Relaxed surfaces of Ca2Nb3O8 (C2/m)

Miller indices refer to the conventional cell with roughly a = 11.6 Å, b = 6.2 Å, c = 5.2 Å, beta = 111.6°. A slab's termination, or an adsorbate's site, needn't be the most stable one. Unless it was free, the lattice is the bulk crystal's, which may come from another functional.

A (22-1) slab (20 Ca, 30 Nb and 80 O atoms), relaxed in r2SCAN:
130
Lattice="10.342 0 0 -0.4303 13.1898 0 0 0 26.6416" pbc="T T F"
O 1.751 3.703 7.644
O 1.535 10.298 7.644
O 9.355 1.666 7.695
Ca 2.004 6.039 7.682
O 9.14 8.261 7.695
Ca 1.789 12.634 7.682
O 6.785 0.035 7.758
O 4.03 5.156 7.825
O 6.569 6.63 7.759
O 3.815 11.751 7.825
Nb 8.807 0.103 8.425
O 5.357 3.093 8.416
Nb 5.795 5.061 8.442
Nb 8.592 6.698 8.426
O 5.142 9.688 8.416
Nb 5.581 11.656 8.442
Nb 3.304 3.141 8.475
Nb 3.089 9.735 8.475
O 0.079 5.87 8.706
O -0.136 12.465 8.706
O 3.143 1.147 8.751
O 7.809 4.584 8.847
O 2.928 7.742 8.751
O 7.594 11.179 8.847
Ca 10.037 3.481 8.855
Ca 9.822 10.076 8.855
Ca 6.16 1.573 9.936
Ca 5.945 8.168 9.936
O 5.667 5.622 10.2
O 5.452 12.217 10.2
O 8.164 0.64 10.3
O 3.103 3.707 10.342
O 7.949 7.235 10.301
O 2.888 10.302 10.342
O 0.621 1.98 10.397
O 0.406 8.575 10.397
Nb 2.505 1.775 10.588
Nb 2.29 8.37 10.588
Nb 9.985 6.512 10.672
Nb 9.77 13.107 10.672
Nb 7.8 5.182 10.832
Nb 7.584 11.776 10.832
O 9.662 4.53 11.094
O 9.447 11.125 11.094
O 1.742 6.38 11.344
O 1.527 12.975 11.344
O 4.37 1.299 11.402
O 7.072 3.152 11.426
O 4.155 7.894 11.401
O 6.856 9.747 11.426
Ca 3.849 5.431 11.584
Ca 3.634 12.026 11.584
Ca 0.087 3.075 12.609
Ca -0.128 9.67 12.608
O 10.142 0.657 12.708
O 9.927 7.251 12.708
O 2.19 2.084 12.765
O 7.175 5.436 12.794
O 1.975 8.679 12.765
O 6.96 12.031 12.794
O 4.739 3.828 13.033
O 4.523 10.423 13.033
Nb 6.758 3.578 13.227
Nb 6.543 10.173 13.227
Nb 4.161 1.852 13.321
Nb 3.946 8.447 13.321
Nb 1.563 0.127 13.415
Nb 1.348 6.722 13.415
O 3.368 6.471 13.609
O 3.153 13.066 13.609
O 0.932 4.863 13.847
O 0.717 11.458 13.847
O 6.132 1.62 13.876
O 8.522 3.048 13.933
O 5.917 8.215 13.876
O 8.306 9.643 13.933
Ca 8.235 0.63 14.033
Ca 8.02 7.225 14.033
Ca 4.257 4.868 15.058
Ca 4.042 11.463 15.057
O 1.25 0.552 15.216
O 3.952 2.405 15.24
O 1.035 7.147 15.216
O 3.737 9 15.24
O 6.364 3.92 15.298
O 6.149 10.515 15.298
O 8.786 5.769 15.548
O 8.571 12.364 15.548
Nb 0.307 5.118 15.809
Nb 0.092 11.713 15.809
Nb 8.463 3.787 15.97
Nb 8.248 10.382 15.969
Nb 5.817 1.929 16.054
Nb 5.602 8.524 16.054
O 7.701 1.725 16.245
O 7.486 8.32 16.244
O 0.158 3.064 16.341
O 5.004 6.593 16.3
O -0.058 9.659 16.341
O 4.788 13.188 16.299
O 2.439 4.677 16.442
O 2.224 11.272 16.441
Ca 2.162 2.132 16.706
Ca 1.947 8.727 16.706
Ca 8.626 0.224 17.787
O 0.298 5.716 17.795
Ca 8.411 6.819 17.787
O 0.083 12.31 17.794
O 5.179 2.558 17.891
O 8.027 4.429 17.936
O 4.964 9.153 17.891
O 7.812 11.024 17.936
O 2.965 0.611 18.225
Nb 5.018 0.564 18.167
Nb 9.857 3.601 18.216
Nb 2.311 5.239 18.2
O 2.75 7.206 18.225
Nb 4.803 7.159 18.167
Nb 9.642 10.196 18.216
Nb 2.096 11.833 18.199
O 4.077 5.144 18.817
O 3.862 11.738 18.817
O 9.309 2.039 18.947
O 1.537 3.67 18.883
O 9.093 8.633 18.947
O 1.322 10.264 18.883
O 6.571 0.002 18.997
Ca 6.103 4.261 18.96
O 6.356 6.597 18.997
Ca 5.888 10.856 18.96

A (110) slab (8 Ca, 12 Nb and 32 O atoms), relaxed in r2SCAN:
52
Lattice="6.9338 0 0 -2.3595 9.3697 0 0 0 24.4219" pbc="T T F"
O -0.708 4.284 7.494
O 1.579 8.969 7.493
O 2.31 3.669 7.725
O 4.598 8.354 7.725
Ca 3.632 1.801 8.162
Ca -1.014 6.486 8.162
Nb 0.458 3.168 8.292
Nb 2.745 7.853 8.292
O 1.515 1.316 8.916
O 3.802 6.001 8.917
O 5.82 1.757 8.966
O 1.173 6.441 8.966
Nb 6.849 0.124 9.386
Nb 2.202 4.809 9.386
O 3.282 3.154 10.2
O 0.653 3.676 10.233
O -1.365 7.838 10.2
O 2.94 8.361 10.233
Ca 5.484 2.965 11.042
Ca 0.837 7.65 11.042
Nb 1.893 2.033 11.094
Nb 4.18 6.718 11.094
O 0.168 1.126 11.297
O 2.455 5.81 11.297
O 3.108 0.488 11.501
O 5.396 5.172 11.501
O 1.873 2.883 12.921
O 4.16 7.568 12.921
O 4.813 2.245 13.125
O 0.166 6.93 13.125
Nb 3.088 1.338 13.328
Nb 5.375 6.023 13.328
Ca 6.431 0.406 13.38
Ca 1.784 5.091 13.38
O 1.699 0.217 14.222
O -0.318 4.38 14.188
O 3.986 4.902 14.221
O 1.969 9.065 14.189
Nb 5.066 3.247 15.036
Nb 0.42 7.931 15.036
O 6.095 1.614 15.456
O 3.466 2.054 15.505
O 1.448 6.299 15.456
O -1.181 6.739 15.505
Nb 4.523 0.203 16.13
Nb -0.124 4.888 16.13
Ca 1.349 1.57 16.26
Ca 3.636 6.255 16.26
O 4.958 4.387 16.697
O 0.311 9.071 16.697
O 1.043 3.772 16.929
O 3.33 8.457 16.928

A (20-1) slab (12 Ca, 18 Nb and 48 O atoms), relaxed in r2SCAN:
78
Lattice="6.9338 0 0 1.546 10.9717 0 0 0 28.6653" pbc="T T F"
Nb 2.472 1.145 7.873
O 4.215 2.002 8.232
O 2.537 4.619 8.562
O 6.811 10.076 8.586
O 1.186 7.362 8.722
O 1.031 1.937 8.995
O 3.759 10.479 9.001
Ca 6.001 2.917 9.14
O 6.557 5.042 9.076
O 5.263 7.564 9.125
Ca 3.188 8.334 9.097
Nb 1.292 5.544 9.611
Nb 6.739 8.521 9.638
Nb 4.005 0.323 9.678
Nb 2.759 2.883 9.671
O 5.604 1.222 10.734
O 4.432 3.618 10.69
Ca 5.034 5.823 10.72
Ca 0.782 0.339 10.769
O 2.867 6.655 10.753
O 1.676 9.112 10.768
O 1.487 4.13 10.942
O 5.782 9.571 10.974
O 2.936 1.391 11.147
O 7.162 6.892 11.176
Nb 1.843 7.653 12.038
Nb 4.612 2.218 12.153
O 0.818 0.394 13.005
O 6.171 3.079 13.05
O 4.884 5.826 12.964
O 3.407 8.469 12.981
Ca 5.524 9.515 13.249
Ca 1.351 4.05 13.27
O 3.519 3.222 13.509
O 2.014 6.287 13.546
O 7.73 8.726 13.538
O 4.624 0.711 13.597
Nb 6.431 1.24 14.265
Nb 2.215 9.861 14.317
Nb 5.001 4.383 14.404
Nb 3.83 6.734 14.353
O 6.808 4.911 15.073
O 5.248 7.869 15.131
O 4.03 10.308 15.124
O 0.981 2.401 15.16
Ca 3.149 1.573 15.4
Ca 7.455 7.08 15.42
O 5.262 2.545 15.619
O 3.679 5.228 15.664
O 2.638 8.125 15.689
O 8.092 10.768 15.706
Nb 6.822 3.404 16.517
Nb 4.201 8.941 16.632
O 1.563 4.231 17.523
O 5.816 9.702 17.495
O 3.013 1.493 17.728
O 7.196 7.023 17.696
O 5.828 4.4 17.936
Ca 3.717 5.283 17.9
O 4.368 7.482 17.902
O 3.177 9.939 17.917
Ca 7.944 10.771 17.949
O 7.002 2.004 17.98
Nb 1.741 2.739 19
Nb 7.428 5.299 18.992
Nb 6.24 8.072 19.032
Nb 3.207 0.078 19.059
Ca 5.432 2.705 19.53
O 7.715 9.03 19.544
O 4.876 0.58 19.594
Ca 2.857 8.259 19.573
O 3.468 3.685 19.676
O 2.286 6.115 19.669
O 4.859 9.232 19.947
O 1.963 1.004 20.108
O 6.168 6.518 20.085
O 7.218 3.621 20.437
Nb 2.027 4.477 20.797

A (111) slab (8 Ca, 12 Nb and 32 O atoms), relaxed in r2SCAN:
52
Lattice="6.5987 0 0 1.1142 7.9548 0 0 0 28.2909" pbc="T T F"
O 1.37 6.033 7.775
O 1.552 3.147 8.422
O 5.481 4.668 8.584
Nb 7.653 7.804 8.707
O 1.827 0.321 8.881
Ca 3.94 3.058 8.868
O 5.746 1.538 8.998
Nb 0.706 4.73 8.963
Ca 4.345 6.541 9.584
O 6.686 6.701 9.944
O 2.716 5.064 9.966
Nb 1.121 1.863 10.111
O 3.062 2.417 10.826
O 0.562 3.794 10.811
O 4.24 7.456 11.735
Nb 2.528 4.376 11.758
O 0.445 1.168 11.909
O 4.465 4.627 12.248
Ca 6.677 7.423 12.2
Nb 2.421 1.275 12.406
O 1.745 5.989 12.675
Ca 6.014 3.095 12.81
O 4.406 1.442 13.247
O 1.903 3.085 13.198
Nb 3.671 6.185 13.263
O 2.182 0.186 14.144
O 5.647 6.683 14.134
Nb 4.159 0.684 15.015
O 3.424 5.427 15.031
O 5.927 3.784 15.08
Ca 1.816 3.773 15.468
O 6.085 0.879 15.605
Nb 5.41 5.594 15.872
O 3.365 2.241 16.031
Ca 2.267 7.401 16.078
O 7.385 5.7 16.368
Nb 5.302 2.493 16.52
O 4.704 7.367 16.543
O 0.669 3.075 17.466
O 4.768 4.452 17.451
Nb 6.709 5.006 18.167
O 1.144 0.167 18.334
O 5.114 1.805 18.312
Ca 3.485 0.328 18.694
Nb 0.525 2.139 19.315
O 2.084 5.33 19.28
Ca 3.89 3.81 19.409
O 6.004 6.548 19.397
Nb 1.292 7.02 19.572
O 2.349 2.201 19.693
O 6.278 3.723 19.856
O 6.459 0.836 20.503

A (31-1) slab (8 Ca, 12 Nb and 32 O atoms), relaxed in r2SCAN:
52
Lattice="6.9338 0 0 -0.4068 8.0222 0 0 0 26.9305" pbc="T T F"
O 0.766 3.974 7.674
O 4.394 4.228 7.713
O 0.498 6.611 8.022
Nb 6.026 4.976 8.189
Ca 2.694 5.735 8.574
O 4.946 6.777 8.701
Ca 3.67 2.363 8.894
O 1.607 1.262 9.033
Nb 6.485 7.92 9.04
O 5.886 1.645 9.108
Nb 0.406 3.04 9.355
O 2.248 3.898 9.914
O 6.316 4.606 10.097
O 2.48 6.853 10.551
O 6.508 7.689 10.947
Nb 1.935 0.499 11.133
O 3.459 1.863 11.204
O 0.701 2.326 11.409
Nb 2.323 3.516 11.875
Ca 5.576 1.358 11.986
Ca 5.965 5.743 12.052
O 3.917 4.702 12.303
O 1.217 5.082 12.542
Nb 2.671 6.556 12.531
O 4.388 7.438 13.012
O 1.316 7.919 13.094
O 5.548 2.591 13.837
O 2.476 3.071 13.919
Nb 4.192 3.953 14.4
O 5.646 5.428 14.39
O 2.947 5.807 14.628
Ca 1.694 1.13 14.946
Ca 0.898 4.766 14.879
Nb 4.54 6.994 15.055
O 6.569 0.161 15.523
O 3.811 0.623 15.728
Nb 5.336 1.987 15.799
O 0.357 2.82 15.984
O 4.384 3.656 16.381
O 0.547 5.901 16.835
O 4.616 6.611 17.017
Nb 6.458 7.468 17.577
O 1.384 0.841 17.823
O 5.663 1.224 17.899
Nb 0.378 2.589 17.892
Ca 3.601 0.123 18.038
O 1.917 3.732 18.232
Ca 4.17 4.774 18.358
Nb 0.838 5.532 18.743
O 6.366 3.897 18.909
O 2.47 6.281 19.219
O 6.097 6.534 19.258

A (100) slab (8 Ca, 12 Nb and 32 O atoms, net moment 1.7 μB), relaxed in r2SCAN:
52
Lattice="8.0337 0 0 -1.2663 7.932 0 0 0 25.4896" pbc="T T F"
Ca 1.877 2.2 7.783
Ca 5.261 6.166 7.783
O 3.168 3.714 8.614
O 6.552 7.679 8.614
O 2.617 0.541 8.983
O 5.354 1.567 9.025
O 0.122 2.67 8.981
O 6.001 4.507 8.983
O 0.704 5.533 9.025
O 3.505 6.636 8.981
Nb 7.324 1.173 9.998
Nb 4.653 3.45 9.998
Nb 2.674 5.139 9.998
Nb 0.003 7.416 9.998
Nb 4.304 0.336 10.073
Nb -0.346 4.302 10.073
O 6.575 2.998 11.098
O 1.925 6.964 11.098
O 6.001 0.194 11.199
O 3.897 1.99 11.199
O 1.351 4.161 11.199
O -0.753 5.956 11.199
O 0.789 0.926 11.331
O 4.172 4.892 11.331
Ca 2.031 2.38 12.54
Ca 5.415 6.346 12.54
Ca 5.652 1.916 12.949
Ca 1.002 5.882 12.95
O 6.894 3.371 14.159
O 2.244 7.337 14.159
O 6.332 0.136 14.291
O 3.786 2.306 14.29
O 1.682 4.102 14.291
O -0.864 6.272 14.29
O 1.108 1.299 14.392
O 4.492 5.265 14.392
Nb 3.379 3.961 15.417
Nb 6.763 7.927 15.417
Nb 3.03 0.847 15.492
Nb 0.359 3.124 15.492
Nb 6.414 4.813 15.492
Nb 3.743 7.09 15.492
O 7.561 1.627 16.508
O 2.329 2.73 16.465
O 5.066 3.756 16.506
O 2.911 5.593 16.508
O 5.712 6.696 16.465
O 0.416 7.722 16.507
O 4.515 0.583 16.875
O -0.135 4.549 16.875
Ca 5.806 2.097 17.707
Ca 1.156 6.063 17.707

A (112) slab (20 Ca, 30 Nb and 80 O atoms), relaxed in r2SCAN:
130
Lattice="12.9649 0 0 2.7013 12.9174 0 0 0 25.3197" pbc="T T F"
O 11.335 0.992 7.374
O 12.685 7.451 7.374
O 8.691 5.753 8.024
O 10.042 12.212 8.024
Nb 13.02 1.049 8.125
O 2.13 1.217 8.069
Nb 14.371 7.507 8.125
O 3.481 7.676 8.069
O 6.74 3.532 8.344
O 8.091 9.991 8.344
O 1.755 5.531 8.385
Ca 11.063 6.433 8.437
O 3.106 11.989 8.385
Ca 12.414 12.892 8.437
Ca 6.257 1.144 8.748
Ca 7.608 7.603 8.748
Nb 8.77 4.045 8.752
Nb 10.121 10.504 8.752
O 10.589 4.074 8.879
O 11.94 10.533 8.879
Nb 3.588 6.043 9.099
Nb 4.938 12.501 9.099
O 8.615 1.909 9.243
O 9.966 8.368 9.243
O 4.056 3.971 9.523
O 5.877 6.078 9.452
O 5.407 10.43 9.523
O 7.228 12.537 9.452
O 12.964 2.041 9.84
O 14.315 8.499 9.84
Nb 5.876 4.253 9.926
Nb 7.226 10.712 9.926
Ca 2.272 2.69 10.324
Ca 3.622 9.148 10.324
O 12.226 6.173 10.359
Nb 1.402 6.435 10.435
O 13.576 12.632 10.359
Nb 2.753 12.894 10.435
O 8.132 4.269 10.494
O 9.483 10.728 10.494
O 6.196 2.222 10.723
O 7.547 8.681 10.723
Ca 11.895 3.796 10.814
Ca 13.246 10.255 10.814
O 2.089 0.365 10.893
O 3.44 6.824 10.893
Nb 8.418 2.063 11.206
Nb 9.769 8.522 11.206
O 1.268 4.487 11.272
O 2.618 10.946 11.272
O 8.289 0.138 11.669
O 10.303 2.445 11.692
O 9.64 6.597 11.669
O 11.654 8.904 11.691
O 5.801 4.604 11.926
O 7.152 11.063 11.926
Nb 10.29 0.451 12.097
Nb 11.641 6.91 12.097
O 12.41 0.428 12.448
O 3.675 2.476 12.39
O 13.76 6.886 12.448
O 5.025 8.935 12.39
Ca 8.046 5.301 12.586
Ca 9.396 11.76 12.586
Ca 3.299 0.026 12.733
Nb 5.673 2.664 12.66
Ca 4.65 6.484 12.733
Nb 7.023 9.122 12.66
O 7.671 2.851 12.929
O 11.9 4.899 12.872
O 9.021 9.31 12.929
O 13.251 11.358 12.871
Nb 1.055 4.876 13.222
Nb 2.405 11.335 13.222
O 5.544 0.723 13.394
O 6.895 7.182 13.394
O 1.042 2.882 13.628
O 2.393 9.341 13.628
O 3.056 5.189 13.651
O 4.407 11.648 13.651
O 10.077 0.84 14.048
O 11.428 7.299 14.048
Nb 2.927 3.264 14.114
Nb 4.278 9.723 14.114
O 9.256 4.962 14.427
O 10.607 11.42 14.427
Ca 12.415 1.531 14.505
Ca 13.766 7.99 14.505
O 5.149 3.105 14.597
O 6.5 9.564 14.597
O 3.213 1.058 14.826
O 4.564 7.517 14.826
Nb 11.294 5.351 14.885
Nb 12.644 11.809 14.885
Ca 9.074 2.637 14.996
O 13.435 5.613 14.96
Ca 10.424 9.096 14.996
O 14.786 12.071 14.96
Nb 5.47 1.074 15.394
Nb 6.82 7.533 15.394
O 11.346 3.287 15.48
O 12.697 9.745 15.48
O 7.289 1.356 15.797
O 8.64 7.815 15.797
O 6.819 5.708 15.868
O 8.17 12.166 15.868
O 2.73 3.418 16.077
O 4.081 9.877 16.076
Nb 9.108 5.743 16.221
Nb 10.459 12.202 16.221
O 0.756 1.253 16.44
O 2.107 7.711 16.44
Nb 2.575 1.282 16.567
Ca 5.088 4.183 16.572
Nb 3.926 7.741 16.567
Ca 6.439 10.642 16.572
Ca 1.633 5.352 16.882
O 10.941 6.255 16.934
Ca 2.983 11.811 16.882
O 12.291 12.714 16.934
O 4.605 1.795 16.976
O 5.956 8.254 16.976
Nb 11.29 4.279 17.195
Nb 12.64 10.737 17.195
O 9.215 4.11 17.25
O 4.004 6.033 17.296
O 10.565 10.569 17.25
O 5.355 12.492 17.296
O 12.975 4.335 17.946
O 14.326 10.794 17.945

A (113) slab (16 Ca, 24 Nb and 64 O atoms), relaxed in r2SCAN:
104
Lattice="6.5987 0 0 0.1765 17.816 0 0 0 26.5635" pbc="T T F"
O 6.292 4.628 7.552
O 1.662 12.954 7.611
O 0.123 1.347 7.656
Ca 0.631 15.002 7.856
O 2.961 15.298 8.11
O 4.331 11.495 8.198
Nb 3.363 13.5 8.189
Nb 0.229 3.071 8.312
O 0.825 7.704 8.38
O 1.988 3.744 8.485
Nb 1.383 5.802 8.6
Ca 6.677 11.615 8.578
O 3.281 6.411 8.823
O 5.52 13.844 8.778
O 4.329 0.426 9.14
Nb 2.452 8.184 9.388
O 0.605 16.575 9.374
O 1.911 10.386 9.475
Ca 3.389 2.449 9.644
Nb 6.09 0.549 9.65
O 4.323 9.085 9.718
O 5.712 2.749 9.828
Nb 3.679 10.894 9.869
Ca 2.922 16.815 9.886
O 3.349 12.975 10.102
O 1.504 1.24 10.243
O 0.483 5.565 10.334
Ca 5.963 7.766 10.644
O 5.69 11.613 10.643
Nb 5.374 13.884 10.741
Nb 2.479 6.113 10.904
O 4.534 15.691 10.995
O 3.228 4.127 11.092
O 0.675 14.208 11.066
O 1.69 8.054 11.188
Nb 6.471 16.199 11.262
Ca 5.593 4.333 11.566
O 5.964 0.513 11.653
O 4.416 6.507 11.719
O 3.452 10.906 11.919
O 1.863 16.862 12.068
Nb 1.348 1.309 12.214
Ca 2.243 13.069 12.197
O 3.313 1.645 12.494
O 0.643 3.146 12.502
O 5.87 9.34 12.5
Nb 5.361 11.298 12.605
O 4.715 13.227 12.572
Nb 2.6 3.543 12.883
Ca 1.822 9.516 12.927
O 2.18 5.66 12.969
O 0.59 11.709 13.133
O 6.293 16.077 13.424
Ca 4.884 0.454 13.629
O 4.527 4.31 13.588
Nb 4.107 6.427 13.673
O 2.169 14.559 13.985
Nb 1.523 16.488 13.951
O 0.837 0.631 14.057
O 6.064 6.825 14.053
O 3.394 8.326 14.06
Nb 5.359 8.661 14.343
Ca 4.641 14.717 14.359
O 5.02 10.924 14.489
O 3.431 16.881 14.637
O 2.291 3.463 14.838
O 0.743 9.458 14.903
Ca 1.114 5.637 14.99
Nb 0.413 11.587 15.295
O 5.017 1.917 15.368
O 3.479 5.843 15.464
O 6.209 13.578 15.492
O 2.349 12.095 15.562
Nb 4.228 3.857 15.652
Nb 1.51 13.903 15.815
Ca 0.744 2.204 15.912
O 1.194 16.173 15.914
O 6.224 4.406 16.222
O 5.203 8.73 16.314
O 3.535 14.811 16.454
O 0.995 7.222 16.728
Ca 3.961 10.971 16.671
Nb 3.205 16.892 16.687
O 2.384 0.885 16.838
Ca 3.318 7.52 16.913
Nb 0.617 9.421 16.906
O 4.973 17.401 17.081
Nb 4.255 1.786 17.168
O 6.278 11.211 17.183
O 2.378 9.544 17.416
O 3.426 3.56 17.733
O 1.364 13.942 17.779
Nb 5.324 4.168 17.957
Ca 0.207 16.172 17.978
O 4.72 6.226 18.072
O 5.882 2.265 18.176
Nb 6.478 6.898 18.245
O 3.923 12.488 18.447
Nb 3.521 14.286 18.367
O 2.552 16.291 18.359
Ca 6.252 12.785 18.7
O 6.584 8.623 18.9
O 5.221 14.832 18.944
O 0.416 5.342 19.004

A (201) slab (16 Ca, 24 Nb and 64 O atoms), relaxed in r2SCAN:
104
Lattice="9.6622 0 0 3.8644 11.5962 0 0 0 28.0753" pbc="T T F"
O 5.366 6.045 7.636
O 4.433 3.513 7.664
Nb 6.231 4.3 8.224
O 7.016 2.605 8.327
O 7.923 5.114 8.308
O 1.736 2.642 8.694
O 3.807 8.394 8.651
O 4.301 11.445 8.694
Ca 9.195 3.241 8.961
O 2.933 5.488 9.024
Nb 3.357 3.474 9.194
Nb 4.617 6.756 9.198
Ca 11.554 9.121 9.363
Nb 2.153 0.692 9.52
Nb 5.258 9.738 9.488
O 7.06 10.603 9.605
Ca 8.329 6.725 9.849
O 6.18 7.628 9.796
Ca 6.336 1.181 9.95
O 4.096 1.871 9.875
O 5.436 4.631 9.883
O 10.566 7.442 10.415
O 11.506 10.92 10.502
O 8.659 1.835 10.639
O 9.755 4.856 10.572
Nb 3.965 11.513 10.813
Nb 2.024 5.782 10.92
O 2.917 4.02 11.22
O 3.861 6.622 11.16
O 4.956 9.737 11.424
O 1.888 0.842 11.459
O 9.256 9.77 11.712
O 8.334 6.826 12.082
Ca 7.127 10.53 12.061
O 6.358 1.142 12.191
O 7.281 3.995 12.187
Ca 5.112 4.723 12.191
Nb 9.118 4.762 12.422
Nb 8.257 2.26 12.465
Nb 10.079 8.106 12.466
O 11.925 8.911 12.536
Nb 10.953 10.65 12.474
O 8.871 0.194 12.838
O 10.897 6.065 12.762
Ca 2.437 2.437 12.944
Ca 4.385 8.159 12.909
O 9.922 3.104 13.261
O 5.792 6.367 13.649
O 3.752 0.48 13.731
O 4.643 3.043 13.718
O 6.714 8.952 13.738
Nb 7.632 7.095 13.978
Nb 5.657 1.363 14.097
O 9.536 7.979 14.344
O 10.439 11.103 14.337
O 7.497 2.092 14.425
O 8.645 5.415 14.357
O 3.367 5.354 14.813
Ca 10.851 6.022 15.131
Ca 8.903 0.3 15.166
O 4.417 8.264 15.237
O 2.392 2.394 15.312
O 5.228 11.143 15.539
Nb 3.21 0.353 15.609
Nb 5.031 6.199 15.61
Nb 6.2 9.405 15.601
Nb 4.171 3.696 15.653
Ca 8.177 3.736 15.884
O 6.008 4.464 15.887
O 6.931 7.316 15.884
O 4.954 1.633 15.992
Ca 10.026 9.525 16.014
O 7.897 10.285 16.364
O 11.399 7.617 16.616
O 12.197 10.318 16.651
O 9.428 1.837 16.914
O 10.371 4.439 16.856
Nb 1.602 2.677 17.155
Nb 3.526 8.541 17.262
O 4.629 6.624 17.436
O 3.534 3.602 17.503
O 5.647 9.134 17.573
O 2.722 1.017 17.659
Ca 6.952 7.277 18.125
Ca 4.96 1.733 18.226
O 7.853 3.827 18.192
O 9.193 6.588 18.203
O 7.109 0.831 18.277
O 10.093 9.452 18.47
Nb 11.136 7.767 18.555
Nb 11.895 10.317 18.587
Ca 5.599 10.934 18.711
Nb 8.672 1.702 18.876
Nb 9.932 4.985 18.882
O 10.356 2.971 19.05
Ca 4.093 5.217 19.114
O 9.482 0.065 19.424
O 11.553 5.817 19.381
O 3.19 8.61 19.381
O 6.272 5.853 19.749
O 5.366 3.344 19.766
Nb 7.058 4.158 19.851
O 7.922 2.413 20.438
O 8.855 4.945 20.412

A (51-1) slab (12 Ca, 18 Nb and 48 O atoms), relaxed in r2SCAN:
78
Lattice="8.0337 0 0 3.0328 9.8873 0 0 0 28.7399" pbc="T T F"
O 8.13 3.816 7.613
O 2.739 3.643 7.859
Ca 1.756 5.607 7.991
O 0.521 0.667 8.635
Nb 1.166 2.408 8.58
O 5.311 4.735 8.777
Nb 4.118 3.124 9.136
O 3.126 1.505 9.26
Nb 7.17 3.973 9.341
O 8.102 5.839 9.339
O 3.01 6.587 9.594
O 5.978 2.443 9.948
Ca 6.789 0.352 10.091
Ca 5.269 9.492 10.08
O 8.854 3.251 10.302
O 5.956 7.35 10.272
Nb 4.692 5.936 10.558
O 3.944 3.999 10.892
O 8.742 8.367 10.871
Nb 7.75 6.592 11.092
O 6.578 4.934 11.234
O 3.407 9.151 11.37
Nb 2.587 7.261 11.487
O 3.395 0.07 11.94
O 9.353 5.794 12.088
Ca 2.053 3.638 12.197
Ca 5.688 3.049 12.253
O 6.351 0.776 12.405
O 4.139 6.322 12.448
Nb 8.063 9.228 12.822
O 7.298 7.342 12.947
O 1.159 1.679 13.092
Nb 3.075 9.843 13.274
O 9.939 8.199 13.389
O 3.807 2.605 13.561
Nb 3.048 0.79 13.779
O 6.957 3.607 14.016
O 4.698 9.144 14.167
Ca 5.41 6.891 14.278
Ca 9.046 6.311 14.456
O 1.725 4.058 14.569
O 7.5 9.594 14.719
Nb 8.376 2.525 14.957
O 7.617 0.71 15.174
O 4.518 5.004 15.345
Nb 3.349 3.359 15.46
O 2.232 1.635 15.644
O 7.159 5.86 15.788
Nb 6.394 3.976 15.913
O 5.073 2.539 16.329
O 2.285 6.88 16.286
Ca 5.736 0.266 16.481
Ca 4.37 9.563 16.537
O 5.104 7.408 16.647
O 8.028 3.243 16.797
Nb 3.836 5.941 17.248
O 3.016 4.051 17.365
O 7.878 8.269 17.501
Nb 6.706 6.611 17.644
O 10.512 9.203 17.843
O 5.714 4.835 17.864
Nb 9.765 7.266 18.177
O 2.569 0.063 18.433
O 8.501 5.852 18.463
Ca 4.635 2.962 18.643
Ca 1.154 3.71 18.655
O 5.445 0.871 18.787
O 3.413 6.616 19.141
O 6.355 7.362 19.397
Nb 7.287 9.23 19.393
O 8.299 1.808 19.476
Nb 7.307 0.189 19.6
O 9.146 8.468 19.959
O 2.87 2.648 20.101
Nb 2.225 0.907 20.156
Ca 4.667 7.595 20.744
O 3.684 9.559 20.878
O 6.328 9.386 21.122

A (71-1) slab (16 Ca, 24 Nb and 64 O atoms), relaxed in r2SCAN:
104
Lattice="8.0325 0 0 1.6176 13.382 0 0 0 29.3478" pbc="T T F"
O 4.714 0.859 7.662
Ca 8.01 12.393 7.744
O 7.368 0.957 7.947
O 3.513 13.132 8.654
Nb 5.799 2.058 8.85
O 6.286 11.94 8.971
O 9.268 11.148 9.131
O 5.144 3.765 9.206
Nb 3.753 0.406 9.346
Nb 0.709 1.287 9.302
Ca 3.608 8.219 9.503
O 7.777 2.9 9.581
O 4.18 10.285 9.66
O 2.568 1.805 10.2
O 6.953 9.211 10.17
Nb 2.909 11.653 10.203
O 5.461 0.926 10.404
O 1.764 8.351 10.599
Nb 6.013 10.903 10.563
Ca 3.422 3.807 10.745
Ca 6.854 4.599 10.746
O 4.885 7.04 10.766
O 0.539 0.113 10.869
Nb 8.867 10.117 10.854
O 4.8 12.506 11.035
O 7.67 6.629 11.316
O 7.577 11.469 11.714
O 2.441 5.609 11.766
Nb 6.299 8.039 11.869
O 2.345 10.95 11.989
Ca 6.689 0.206 12.233
O 5.071 4.615 12.205
Nb 1.239 7.216 12.25
O 5.455 9.764 12.272
Ca 2.32 0.808 12.423
O 8.105 3.721 12.413
Nb 4.295 6.481 12.634
O 8.164 8.876 12.642
O 2.963 3.029 12.923
O 3.017 7.837 13.249
O 5.72 1.925 13.435
Nb 1.613 4.447 13.505
O 5.924 7.097 13.621
Ca 3.591 10.082 13.68
O 0.413 1.044 13.769
Nb 4.694 3.594 13.92
Ca 7.25 10.609 13.923
O 0.949 6.264 14.063
O 5.147 13.296 14.065
Nb 7.598 2.901 14.17
O 3.576 5.259 14.307
O 7.991 12.77 14.515
O 6.351 4.243 14.976
O 2.655 11.746 15.083
Nb 4.967 0.66 15.158
O 1.162 3.548 15.242
O 5.353 10.641 15.161
Ca 7.074 6.429 15.45
Nb 0.069 0.061 15.467
O 4.288 2.522 15.598
Ca 2.691 6.972 15.638
O 8.372 9.878 15.735
O 6.954 1.586 15.923
Nb 4.685 12.396 15.955
O 3.221 9.208 16.16
O 1.673 0.6 16.422
O 6.113 8.164 16.668
Nb 1.905 10.518 16.774
Ca 2.409 2.78 16.953
O 8.841 7.231 16.997
Nb 5.012 9.908 17.03
O 6.213 13.228 16.956
Ca 6.041 3.414 17.175
O 9.213 12.396 17.17
O 3.913 6.064 17.32
Nb 7.941 8.941 17.508
O 6.723 5.58 17.668
O 3.746 11.36 17.739
O 6.621 10.383 18.016
O 1.495 4.443 18.266
Nb 5.373 6.943 18.448
O 4.156 3.516 18.489
O 1.315 9.948 18.629
Ca 7.445 12.398 18.649
Ca 2.827 13.208 18.645
Nb 8.405 6.109 18.723
O 4.516 8.667 18.727
O 7.257 2.655 18.947
Nb 3.316 5.379 19.114
O 7.279 7.722 19.137
O 2.123 1.81 19.152
O 2.105 6.801 19.72
O 4.933 0.75 19.79
Ca 2.706 8.861 19.863
Nb 0.919 3.212 20.001
Nb 3.963 2.369 20.061
O 5.023 5.894 20.162
O 9.161 13.234 20.205
O 8.046 5.069 20.312
Nb 6.9 1.57 20.531
O 2.763 3.922 20.668
O 5.336 2.712 21.406
Ca 6.306 4.68 21.534
O 7.99 2.799 21.688
